Relaxed crystal structures

Pd16B3 (C2/c), relaxed in r2SCAN:
{"group": "C2/c", "cell": {"a": 16.203, "b": 8.108, "c": 9.009, "beta": 116.76}, "sites": [["Pd", "4e", 0, 0.1209, 0.25], ["Pd", "4e", 0, 0.6295, 0.25], ["Pd", "8f", 0.0583, 0.125, -0.0001], ["Pd", "8f", 0.0642, 0.3757, 0.5067], ["Pd", "8f", 0.1234, 0.1243, 0.7448], ["Pd", "8f", 0.1271, 0.3743, 0.2499], ["Pd", "8f", 0.1861, 0.3776, 0.9992], ["Pd", "8f", 0.1872, 0.1339, 0.5001], ["Pd", "8f", 0.2491, 0.376, 0.745], ["B", "4e", 0, 0.3751, 0.25], ["B", "8f", 0.1834, 0.1167, 0.9995]]}

Ca2Pd4In3 (Cmce), relaxed in r2SCAN:
{"group": "Cmce", "cell": {"a": 5.98, "b": 16.478, "c": 7.541}, "sites": [["Ca", "8f", 0, 0.1015, 0.4146], ["Pd", "8e", 0.25, 0.429, 0.25], ["Pd", "8f", 0, 0.1686, 0.0207], ["In", "4a", 0, 0, 0], ["In", "8e", 0.25, 0.2634, 0.25]]}

Ca2Pd4In3 (C2/m), relaxed in r2SCAN:
{"group": "C2/m", "cell": {"a": 12.977, "b": 4.487, "c": 7.298, "beta": 113.18}, "sites": [["Ca", "4i", 0.3806, 0, 0.6232], ["Pd", "4i", 0.6073, 0, 0.9541], ["Pd", "4i", 0.7753, 0, 0.8083], ["In", "2a", 0, 0, 0], ["In", "4i", 0.1482, 0, 0.754]]}

LuIn2Sn (P4/mmm), relaxed in r2SCAN:
{"group": "P4/mmm", "cell": {"a": 4.491, "c": 4.807}, "sites": [["Lu", "1a", 0, 0, 0], ["In", "2e", 0, 0.5, 0.5], ["Sn", "1c", 0.5, 0.5, 0]]}

LaRuSi3 (I4mm), relaxed in PBEsol:
{"group": "I4mm", "cell": {"a": 4.226, "c": 9.912}, "sites": [["La", "2a", 0, 0, 0], ["Ru", "2a", 0, 0, 0.3441], ["Si", "2a", 0, 0, 0.5811], ["Si", "4b", 0, 0.5, 0.2382]]}

Ca2Ni4In3 (Cmce), relaxed in r2SCAN:
{"group": "Cmce", "cell": {"a": 5.851, "b": 16.513, "c": 6.79}, "sites": [["Ca", "8f", 0, 0.0982, 0.4138], ["Ni", "8e", 0.25, 0.4178, 0.25], ["Ni", "8f", 0, 0.1593, -0.0037], ["In", "4a", 0, 0, 0], ["In", "8e", 0.25, 0.2567, 0.25]]}
